Relaxed structures from a DFT study of a Si dangling bond (backed by three N) near the interface of Si3N4 on the polar faces of GaN

They can include metastable forms and reference structures, such as a clean host or a free molecule. Learned potentials proposed many of the starting structures, and made any amorphous part.

A periodic cell (Ga150H41N292Si100, charge +1), relaxed in HSE06:
583
Lattice="11.0371 11.4701 0 -11.9201 11.4701 0 -0.2932 -0.2245 23.9293" pbc="T T T"
H -4.229 10.296 0.022
H 7.25 10.292 0.024
N -1.76 12.706 0.442
N 9.719 12.7 0.44
N 0.03 6.63 0.538
N -0.412 18.105 0.531
N -2.295 4.405 0.681
N -2.74 15.881 0.685
N 0.762 3.567 0.832
N 2.166 8.859 0.838
N -0.94 9.638 0.789
N -7.175 11.089 0.775
N 4.302 11.09 0.777
N -4.927 13.437 0.81
N 6.551 13.435 0.811
N -8.082 14.184 0.836
N 3.396 14.187 0.835
N 0.319 15.039 0.832
N -5.792 16.451 0.765
N 5.691 16.452 0.761
N 1.725 20.33 0.84
N -1.381 21.108 0.794
N 3.055 5.777 0.88
N -3.172 7.359 0.928
N -6.213 8.079 0.899
N 5.265 8.079 0.903
N -10.234 11.903 0.856
N 1.244 11.905 0.854
N 2.613 17.249 0.876
N -3.617 18.827 0.936
N -4.06 10.403 1.009
N 7.418 10.401 1.011
Ga -2.247 10.971 1.321
Ga 9.231 10.974 1.325
Ga -3.184 13.967 1.26
Ga 8.295 13.971 1.255
Ga 0.404 1.681 1.361
Ga -0.528 4.875 1.415
Ga 4.748 6.264 1.426
Ga 1.78 7.031 1.369
Ga -1.344 7.842 1.353
Ga 0.84 10.185 1.396
Ga -0.038 13.151 1.363
Ga -6.231 14.64 1.414
Ga 5.251 14.644 1.41
Ga -0.969 16.345 1.418
Ga 4.312 17.732 1.417
Ga 1.343 18.503 1.371
Ga -1.786 19.315 1.359
Ga 0.401 21.656 1.402
Ga 2.582 4.085 1.468
Ga -3.631 5.563 1.458
Ga -7.559 9.339 1.498
Ga 3.914 9.339 1.498
Ga -5.39 11.741 1.451
Ga 6.089 11.742 1.452
Ga -8.546 12.371 1.457
Ga 2.932 12.375 1.457
Ga 2.142 15.557 1.468
Ga -4.08 17.031 1.467
Ga -4.478 8.615 1.564
Ga 6.996 8.617 1.572
N 0.354 1.743 3.337
N -0.512 4.833 3.335
N -1.372 7.847 3.314
N -2.259 10.94 3.299
N 9.219 10.939 3.301
N -0.088 13.214 3.337
N -3.123 13.977 3.271
N 8.356 13.976 3.269
N -0.954 16.305 3.336
N -1.815 19.317 3.315
N 2.569 4.001 3.408
N -3.603 5.55 3.377
N 4.815 6.317 3.391
N 1.69 7.09 3.353
N -7.569 9.365 3.415
N 3.909 9.365 3.415
N 0.814 10.125 3.366
N -5.387 11.666 3.402
N 6.091 11.665 3.403
N -8.445 12.418 3.405
N 3.034 12.419 3.405
N -6.267 14.731 3.371
N 5.212 14.732 3.369
N 2.127 15.472 3.408
N -4.046 17.019 3.383
N 4.374 17.787 3.385
N 1.248 18.561 3.353
N 0.372 21.594 3.37
N -4.475 8.613 3.466
N 7.002 8.613 3.471
Ga 0.801 3.51 3.999
Ga -2.267 4.269 3.982
Ga 3.022 5.806 3.984
Ga -0.053 6.601 4.018
Ga -3.127 7.335 4.019
Ga 2.121 8.862 4.025
Ga -0.948 9.647 3.979
Ga -4.023 10.428 4.01
Ga 7.455 10.429 4.013
Ga -10.238 11.924 3.989
Ga 1.24 11.923 3.988
Ga -1.829 12.707 3.994
Ga 9.65 12.709 3.994
Ga -4.909 13.466 3.96
Ga 6.571 13.467 3.958
Ga -8.02 14.204 4.031
Ga 3.46 14.205 4.029
Ga 0.361 14.98 4
Ga -2.709 15.738 3.985
Ga -5.82 16.499 4.026
Ga 5.662 16.501 4.021
Ga 2.583 17.277 3.982
Ga -0.494 18.072 4.02
Ga -3.57 18.805 4.024
Ga 1.681 20.333 4.026
Ga -1.391 21.118 3.982
Ga -6.249 8.083 4.06
Ga 5.227 8.084 4.064
Ga -7.134 11.158 4.059
Ga 4.343 11.158 4.059
N -2.263 4.274 5.933
N 3.022 5.804 5.949
N -0.95 9.646 5.938
N -4.912 13.456 5.931
N 6.566 13.456 5.93
N -2.705 15.744 5.935
N 2.581 17.275 5.947
N -1.392 21.116 5.94
N -1.386 1.223 5.957
N 0.809 3.51 5.954
N -5.363 5.032 5.962
N -0.066 6.581 5.964
N -3.135 7.343 5.959
N -6.251 8.095 5.993
N 5.227 8.094 5.996
N -9.348 8.874 5.972
N 2.13 8.874 5.972
N -4.024 10.413 5.96
N 7.454 10.413 5.963
N -7.135 11.159 6.001
N 4.343 11.158 6.001
N -10.232 11.927 5.961
N 1.246 11.927 5.96
N -1.827 12.693 5.957
N -8.018 14.212 5.979
N 3.461 14.212 5.978
N 0.367 14.981 5.954
N -5.805 16.502 5.965
N -0.508 18.052 5.964
N -3.577 18.813 5.962
Ga 0.38 1.731 6.623
Ga -2.716 2.492 6.585
Ga 2.576 4.023 6.6
Ga -0.499 4.788 6.592
Ga -3.594 5.552 6.565
Ga 4.783 6.298 6.602
Ga 1.712 7.084 6.595
Ga -1.375 7.876 6.602
Ga -4.474 8.623 6.578
Ga 7.004 8.624 6.58
Ga -7.583 9.37 6.613
Ga 3.894 9.37 6.615
Ga -10.669 10.151 6.62
Ga 0.809 10.151 6.62
Ga -2.262 10.91 6.611
Ga 9.216 10.911 6.612
Ga -5.36 11.678 6.6
Ga 6.118 11.679 6.6
Ga -8.474 12.434 6.622
Ga 3.005 12.435 6.622
Ga -0.061 13.201 6.623
Ga -3.157 13.962 6.586
Ga -6.247 14.712 6.593
Ga 5.233 14.713 6.591
Ga 2.136 15.493 6.598
Ga -0.94 16.258 6.593
Ga -4.036 17.021 6.567
Ga 4.343 17.769 6.599
Ga 1.272 18.554 6.594
Ga -1.817 19.347 6.604
N -2.72 2.496 8.538
N -0.487 4.789 8.544
N -3.598 5.564 8.502
N -6.689 6.287 8.546
N 4.788 6.287 8.549
N 1.717 7.086 8.537
N -4.481 8.626 8.522
N 6.997 8.625 8.524
N -3.161 13.966 8.539
N -6.253 14.705 8.545
N 5.227 14.706 8.543
N -0.928 16.26 8.545
N -4.04 17.034 8.504
N 1.276 18.557 8.536
N 0.389 1.727 8.596
N 2.578 4.018 8.558
N -1.369 7.902 8.552
N -7.585 9.355 8.553
N 3.893 9.354 8.555
N -10.662 10.147 8.591
N 0.817 10.147 8.592
N -2.263 10.908 8.572
N 9.214 10.908 8.573
N -5.371 11.663 8.561
N 6.107 11.663 8.562
N -8.473 12.435 8.578
N 3.006 12.434 8.577
N -0.051 13.197 8.596
N 2.137 15.488 8.556
N -1.812 19.373 8.554
Ga -2.273 4.299 9.129
Ga -0.054 6.599 9.14
Ga -3.144 7.353 9.121
Ga -6.243 8.08 9.14
Ga 5.234 8.079 9.142
Ga -2.715 15.768 9.128
Ga -0.495 18.07 9.138
Ga -3.586 18.823 9.123
Ga -1.392 1.228 9.193
Ga 0.834 3.514 9.239
Ga -5.349 5.016 9.155
Ga 3.013 5.798 9.2
Ga -9.344 8.858 9.219
Ga 2.134 8.857 9.221
Ga -4.035 10.395 9.187
Ga 7.443 10.396 9.188
Ga -7.158 11.14 9.175
Ga 4.32 11.139 9.176
Ga -1.833 12.697 9.192
Ga -4.926 13.447 9.188
Ga 6.553 13.448 9.187
Ga -8.023 14.219 9.215
Ga 3.458 14.219 9.212
Ga 0.394 14.983 9.237
Ga -5.792 16.485 9.157
Ga 2.574 17.269 9.197
Ga -0.932 9.677 9.282
Ga -10.213 11.912 9.28
Ga 1.267 11.911 9.28
Ga -1.373 21.148 9.281
N -3.133 7.374 11.037
N -3.576 18.843 11.04
N -1.414 1.241 11.134
N -2.279 4.336 11.054
N -5.335 4.98 11.107
N 3.006 5.8 11.147
N -0.059 6.631 11.06
N -6.23 8.042 11.078
N 5.248 8.041 11.082
N -7.196 11.088 11.113
N 4.282 11.087 11.114
N -1.854 12.711 11.134
N -2.72 15.806 11.054
N -5.777 16.449 11.109
N 2.567 17.271 11.144
N -0.5 18.103 11.06
N 0.83 3.527 11.236
N -9.332 8.83 11.178
N 2.147 8.829 11.181
N -4.047 10.391 11.159
N 7.431 10.389 11.16
N -4.925 13.428 11.157
N 6.553 13.427 11.156
N -8.023 14.225 11.171
N 3.458 14.223 11.168
N 0.391 14.997 11.235
N -0.923 9.739 11.317
N -10.2 11.895 11.263
N 1.28 11.895 11.265
N -1.365 21.209 11.317
Ga -0.957 16.334 11.645
Ga -2.704 2.561 11.697
Ga -0.517 4.864 11.652
Ga -3.605 5.619 11.714
Ga -6.677 6.247 11.704
Ga 4.798 6.244 11.706
Ga -1.387 7.893 11.732
Ga -4.478 8.582 11.704
Ga 6.998 8.583 11.705
Ga -7.545 9.277 11.743
Ga 3.932 9.275 11.746
Ga -5.441 11.623 11.715
Ga 6.037 11.623 11.715
Ga -3.145 14.03 11.696
Ga -4.048 17.087 11.712
Ga -1.829 19.365 11.727
Ga 0.355 1.711 11.845
Ga 1.675 7.048 11.817
Ga -0.086 13.181 11.843
Ga -6.253 14.683 11.771
Ga 5.228 14.684 11.769
Ga 1.236 18.52 11.811
Ga 2.606 4.05 11.921
Ga -2.348 10.997 11.857
Ga 9.13 10.999 11.857
Ga -8.427 12.43 11.857
Ga 3.054 12.43 11.856
Ga 2.168 15.52 11.914
Ga -10.549 10.103 12
Ga 0.93 10.101 12.003
H 0.212 1.52 13.389
H -8.159 12.583 13.445
H 3.335 12.589 13.446
H -0.229 12.992 13.388
N -5.811 11.471 13.55
N -2.535 2.946 13.551
N -0.682 5.192 13.587
N -3.394 5.768 13.631
N -6.459 6.088 13.602
N 5.019 6.081 13.604
N -1.484 7.809 13.631
N -4.495 8.271 13.596
N 6.981 8.267 13.599
N 5.666 11.465 13.551
N -2.971 14.415 13.551
N -1.121 16.665 13.583
N -3.834 17.236 13.631
N -1.928 19.281 13.629
N 1.397 7.123 13.742
N -7.421 8.668 13.742
N 4.058 8.662 13.748
N 0.958 18.596 13.738
N 2.949 4.27 13.803
N 2.519 15.737 13.793
N -2.893 11.466 13.94
N 8.582 11.466 13.941
N -6.344 14.59 13.872
N 5.14 14.591 13.867
H -0.016 4.529 14.007
N -9.914 9.808 13.961
N 1.57 9.807 13.962
H -0.451 16.003 13.998
Si -2.324 4.567 14.078
Si -3.079 7.407 14.149
H -7.212 9.602 14.122
H 4.267 9.597 14.126
H -5.375 14.842 14.091
H 6.11 14.837 14.087
Si -2.762 16.036 14.073
Si -3.521 18.874 14.141
Si -5.982 7.597 14.191
Si 5.493 7.589 14.191
Si -0.661 18.301 14.249
Si -0.222 6.828 14.264
Si -7.367 16.1 14.359
Si 4.122 16.104 14.353
H 0.454 2.654 14.461
Si 2.381 8.328 14.482
H -2.156 10.968 14.485
H 9.321 10.971 14.487
H 0.021 14.121 14.452
Si 1.943 19.803 14.477
Si -4.517 11.174 14.62
Si 6.96 11.177 14.622
Si -6.317 12.797 14.576
Si 5.156 12.795 14.572
Si -3.08 13.178 14.711
Si 8.394 13.183 14.714
N 0.124 14.863 15.148
N 0.556 3.393 15.16
Si 2.176 3.906 15.272
Si -10.581 10.591 15.253
Si 0.9 10.589 15.254
N -4.66 12.839 15.284
N 6.813 12.837 15.286
Si 1.748 15.369 15.259
N -10.399 12.267 15.509
N 1.083 12.267 15.509
N -2.272 4.319 15.744
N -0.801 10.64 15.679
N -2.703 15.794 15.742
N -1.245 22.108 15.684
N -8.556 14.206 15.849
N 2.931 14.2 15.844
N -1.378 1.832 15.911
N -5.785 7.64 15.903
N 5.697 7.626 15.909
N -3.011 7.849 15.857
N -4.888 10.168 15.926
N 6.59 10.167 15.93
N -7.261 11.931 15.902
N 4.214 11.923 15.901
N -1.813 13.304 15.908
N -3.453 19.318 15.857
N -0.39 6.779 16.015
N -0.829 18.254 16.008
N -7.211 16.289 16.093
N 4.271 16.287 16.087
Si -0.864 3.456 16.171
N -8.673 8.038 16.171
N 2.805 8.032 16.176
Si -1.294 14.925 16.153
Si -0.098 0.801 16.279
Si -0.537 12.267 16.278
Si -8.898 12.642 16.277
Si 2.581 12.64 16.278
H -2.859 16.584 16.35
H -2.433 5.106 16.356
N 1.952 5.248 16.41
Si -4.441 8.581 16.435
Si 7.031 8.581 16.425
N 1.524 16.72 16.387
Si -1.674 7.575 16.896
Si -7.099 7.923 16.897
Si 4.377 7.92 16.898
N -10.186 10.025 16.897
N 1.291 10.023 16.897
Si -6.204 10.861 16.911
Si 5.266 10.859 16.911
Si -2.101 19.072 16.873
Si -7.39 14.798 16.982
Si 4.094 14.797 16.98
H -5.514 13.504 17.058
H 5.966 13.501 17.057
Si 0.076 17.225 17.126
Si 3.45 5.383 17.205
Si 0.492 5.745 17.155
Si 3.016 16.855 17.195
Si -0.361 10.191 17.298
Si -0.796 21.669 17.301
N -7.229 9.572 17.52
N 4.251 9.566 17.526
N -0.411 4.208 17.613
Si -8.958 9.164 17.59
Si 2.511 9.156 17.599
N -0.834 15.691 17.594
N -6.232 13.816 17.717
N 5.244 13.806 17.716
H -4.67 6.047 17.843
N -1.176 8.908 17.936
N -9.332 12.819 17.923
N 2.149 12.822 17.924
N -1.608 20.375 17.938
N -0.144 0.308 18.007
N -0.585 11.78 18.002
N -2.08 6.426 18.09
N 4.091 6.684 18.101
N -2.509 17.908 18.076
N 3.621 18.162 18.099
N 3.502 3.995 18.208
N 7.084 8.729 18.153
N -4.395 8.764 18.15
N -5.077 11.585 18.172
N 6.401 11.573 18.169
N 3.058 15.466 18.197
H -9.874 12.077 18.336
H 1.605 12.08 18.337
N 0.601 6.742 18.589
H 8.308 13.608 18.649
N 0.2 18.224 18.56
H -3.16 13.626 18.653
Si -3.55 5.987 18.797
Si -4.114 10.356 18.874
Si 7.368 10.351 18.869
Si -9.251 14.191 18.935
Si 2.232 14.195 18.934
Si -1.419 3.887 19.047
Si -1.777 15.335 19.032
N -1.831 2.204 19.117
Si -6.026 12.736 19.145
Si 5.464 12.738 19.148
N -2.255 13.683 19.11
Si -3.739 17.512 19.077
N -3.124 4.42 19.335
N -9.361 8.848 19.33
N 2.109 8.842 19.334
Si -1.113 0.686 19.419
Si -0.914 6.509 19.375
Si -1.551 12.145 19.418
N -3.558 15.904 19.367
Si -1.267 18.003 19.388
N -2.504 10.671 19.495
N 8.974 10.665 19.489
Si -1.374 9.292 19.634
Si -1.818 20.771 19.63
Si -4.972 8.12 19.715
Si 6.457 8.151 19.711
Si 4.259 6.274 19.825
Si 3.855 17.737 19.816
Si 1.595 7.263 19.939
N 4.53 11.403 19.949
Si 1.201 18.735 19.926
N 1.3 3.024 19.966
N -6.946 11.395 19.95
N 0.847 14.502 19.955
N -0.551 4.973 20.075
N -8.108 13.749 20.115
N 3.361 13.767 20.129
N -0.97 16.455 20.065
N -3.98 6.854 20.247
N -6.496 16.37 20.175
N 4.991 16.364 20.171
N 2.56 5.859 20.267
N -1.584 7.77 20.317
N -6.58 7.917 20.265
N 4.873 7.928 20.275
N -4.84 9.75 20.313
N 6.636 9.758 20.311
N 2.136 17.321 20.272
N -4.482 18.353 20.301
N -2.06 19.229 20.295
Si -4.365 4.036 20.435
N -5.529 13.948 20.354
N 5.952 13.941 20.359
N -9.787 11.78 20.502
N 1.694 11.789 20.501
Si -4.844 15.507 20.456
Si 1.118 4.651 20.611
N -0.03 9.889 20.582
Si -9.758 10.058 20.575
Si 1.713 10.062 20.572
Si 0.713 16.126 20.622
N -0.475 21.338 20.591
Si -6.694 9.734 20.798
Si 4.761 9.753 20.804
Si -8.151 12.19 20.8
Si 3.326 12.204 20.8
Si -7.043 14.828 20.754
Si 4.455 14.829 20.756
N -0.49 0.924 21.135
Si 1.128 1.596 21.052
H -0.389 10.695 21.104
N -0.934 12.409 21.134
Si 0.687 13.069 21.051
H -0.831 22.157 21.102
Si -2.787 7.367 21.469
N 0.694 7.359 21.548
H 0.146 8.217 21.499
N 0.235 18.812 21.504
Si -3.203 18.873 21.53
H -0.281 19.691 21.469
N -8.34 9.881 21.665
N 3.133 9.892 21.669
Si -4.217 10.087 21.912
Si 7.248 10.12 21.912
N 7.92 11.763 22.143
N -4.113 4.292 22.171
N -3.552 11.746 22.152
N -4.561 15.777 22.176
N 0.773 4.825 22.319
N -3.281 8.738 22.317
N 8.204 8.775 22.324
N 0.331 16.298 22.319
N -1.934 6.021 22.359
N -5.949 10.143 22.396
N 5.524 10.155 22.392
N -7.41 15.098 22.41
N 4.078 15.102 22.412
N -2.378 17.501 22.356
Si -1.671 1.258 22.509
N 1.673 2.296 22.535
N -1.355 3.028 22.521
H -4.35 12.279 22.514
H 7.12 12.314 22.471
N -7.849 12.402 22.472
N 3.629 12.409 22.473
Si -2.117 12.723 22.509
N 1.233 13.777 22.53
N -1.803 14.506 22.518
H -5.982 6.112 22.558
H 5.481 6.11 22.56
Si -0.169 6.23 22.646
Si -0.602 17.701 22.648
Si -2.509 4.392 22.837
Si -2.956 15.858 22.848
Si -6.147 16.185 22.95
Si 5.349 16.186 22.941
Si 0.379 3.349 23.042
Si -7.424 10.823 22.957
Si 4.046 10.833 22.962
Si -8.499 13.866 23.047
Si 2.987 13.877 23.045
Si -0.064 14.819 23.043
H 1.927 8.635 23.748
H -1.302 9.397 23.7
H -1.733 20.876 23.706
H -3.516 7.292 23.849
H -6.465 7.909 23.812
H 5.009 7.906 23.815
H 1.492 20.115 23.75
H -3.973 18.748 23.859
